Relaxed point defects in Be2Ge2AsP3 (C2)

Each is one defect in a periodic cell, named by the atoms that it adds and removes. Nearby atoms may have rearranged, and its site needn't be the most stable one. Unless it was free, the lattice is the bulk crystal's, which may come from another functional.

Ge in place of one Be atom (As6Be11Ge13P18, charge +2), loosely relaxed in r2SCAN:
48
Lattice="3.5368 -7.8521 4.6881 3.5368 7.8521 4.6881 -4.6654 0 9.3873" pbc="T T T"
P 1.136 -3.901 3.629
P 1.233 1.427 3.595
Ge -0.545 0.016 4.087
Be 1.762 -2.639 5.271
Be 1.733 2.647 5.343
P 0.106 -1.343 5.856
Ge 4.124 -5.128 6.414
Ge 4.131 0.071 6.478
Ge 4.188 5.26 6.457
P 2.344 6.638 6.921
P 2.378 -3.732 7.035
P 2.378 1.492 7.034
Ge 0.596 -5.125 7.531
Ge 0.629 0.108 7.649
Ge 0.566 5.273 7.615
P -1.212 -3.891 8.331
P 4.661 -1.269 8.316
P -1.211 1.346 8.337
Be 3.013 -2.603 8.771
Be -2.854 -0.001 8.775
Be 3.021 2.618 8.764
As 1.072 -6.573 9.424
As 1.209 -1.438 9.392
As 1.21 3.783 9.38
Be 5.257 0.039 9.944
Be -0.597 -2.617 9.989
Be -0.609 2.617 9.999
P 3.609 -3.881 10.43
P -2.247 -1.273 10.426
P 3.609 1.344 10.426
Ge 1.813 -5.122 11.225
Ge 1.802 0.069 11.17
Ge 1.738 5.272 11.186
P 0.028 -3.736 11.73
P 0.049 1.489 11.72
P 0.028 6.725 11.739
Ge -1.715 -5.173 12.279
Ge -1.666 0.03 12.265
Ge -1.733 5.31 12.286
P 2.325 -1.268 13.011
Be 0.68 -2.614 13.462
Be 0.682 2.602 13.46
As -1.119 -6.673 14.062
As -1.122 -1.434 14.081
As -1.126 3.79 14.056
Be 2.882 -0.044 14.701
P 1.293 -3.876 15.124
P 1.273 1.345 15.131

P in place of one Ge atom (As16Be32Ge31P49, charge +1), relaxed in r2SCAN:
128
Lattice="4.6654 10.4695 -9.3873 -4.6654 10.4695 9.3873 9.4063 10.4695 4.6824" pbc="T T T"
P 3.498 9.331 -7.037
P 5.789 11.873 -5.825
Be 4.127 10.49 -5.322
As 2.335 6.415 -4.696
As 2.33 11.65 -4.68
As 8.213 14.273 -4.685
Be 6.387 13.13 -4.094
Be 12.255 20.955 -4.063
P 4.734 9.21 -3.645
P 4.728 14.444 -3.627
P 10.604 17.054 -3.645
Ge 2.916 7.917 -2.912
Ge 2.923 13.157 -2.897
Ge 8.801 15.779 -2.898
P 1.171 4.109 -2.355
P 7.029 11.955 -2.369
P 7.037 17.197 -2.351
P 1.166 9.342 -2.342
P 1.165 14.577 -2.345
Ge 5.272 10.534 -1.793
Ge 5.282 15.776 -1.784
Ge 11.139 18.384 -1.797
P 3.468 6.574 -1.056
P 3.474 11.82 -1.059
P 9.346 14.436 -1.064
P 3.472 17.051 -1.059
P 9.342 19.672 -1.064
Be 1.788 5.238 -0.615
Be 1.814 10.483 -0.612
Be 7.681 13.102 -0.624
Be 1.812 15.714 -0.612
Be 7.681 18.336 -0.618
As 0.017 1.227 0.042
As 0.006 6.432 -0.003
As 5.872 9.035 -0.006
As 0.004 11.651 0.001
As 5.87 14.27 -0.002
As 5.87 19.507 -0.006
Be 4.057 7.863 0.604
Be 4.059 13.098 0.611
Be 9.927 15.721 0.599
Be 4.064 18.33 0.605
Be 9.924 20.946 0.607
Be 4.043 23.538 0.612
Be 9.93 26.183 0.603
P 8.27 17.058 1.049
P 2.399 19.661 1.048
P 2.333 3.92 1.096
P 2.404 9.205 1.055
P 8.272 11.815 1.058
P 2.4 14.434 1.053
P 8.273 22.293 1.052
P 0.599 2.686 1.792
Ge 0.596 7.931 1.787
Ge 6.461 10.536 1.782
Ge 0.595 13.153 1.787
Ge 6.462 15.782 1.775
Ge 0.594 18.378 1.791
Ge 6.475 21.003 1.778
P -1.095 4.05 2.332
P 4.696 6.716 2.335
P 4.704 11.956 2.342
P -1.163 14.576 2.347
P 4.7 17.193 2.341
P 4.711 22.424 2.342
Ge 2.932 5.309 2.938
Ge 2.937 10.541 2.901
Ge 8.808 13.184 2.884
Ge 2.942 15.767 2.896
Ge 8.809 18.395 2.89
Ge 2.955 21.002 2.872
Ge 8.815 23.621 2.9
P 1.133 6.598 3.64
P 7.022 9.214 3.63
P 1.134 11.821 3.634
P 6.999 14.441 3.622
P 1.142 17.051 3.636
P 7.007 19.674 3.629
P 7.008 24.906 3.628
Be -0.499 5.243 4.088
Be 5.349 7.868 4.078
Be -0.523 10.483 4.079
Be 5.343 13.099 4.072
Be -0.519 15.714 4.08
Be 5.352 18.329 4.074
Be 5.353 23.567 4.076
As 3.536 9.039 4.685
As 3.536 14.27 4.688
As 3.526 19.514 4.689
As 9.406 27.354 4.682
Be 1.729 7.871 5.308
Be 1.725 13.098 5.301
Be 7.623 15.708 5.276
Be 1.722 18.332 5.303
Be 7.597 20.954 5.296
Be 7.596 26.182 5.298
P 0.068 9.206 5.747
P 5.928 11.816 5.739
P 0.067 14.437 5.749
P 5.935 22.289 5.743
P 5.951 17.04 5.752
Ge -1.727 7.917 6.485
Ge 4.123 10.53 6.48
Ge -1.736 13.15 6.472
Ge 4.133 15.769 6.474
Ge 4.133 21.008 6.477
P 2.373 11.962 7.034
P 2.372 17.191 7.035
P 8.238 19.813 7.028
Ge 0.619 10.533 7.591
Ge 6.482 13.122 7.589
Ge 0.608 15.771 7.591
Ge 6.482 18.391 7.589
Ge 6.484 23.625 7.586
P -1.189 11.816 8.317
P 4.69 14.439 8.316
P 4.673 19.668 8.319
Be -2.834 10.481 8.781
Be 3.013 13.099 8.772
Be 3.015 18.33 8.768
As 1.183 14.275 9.387
As 7.073 16.883 9.366
As 7.07 22.12 9.373
Be 5.264 20.947 9.988
P 3.6 17.05 10.434
Ge 1.797 15.768 11.172
P 5.901 19.81 11.726
Ge 4.147 18.381 12.279
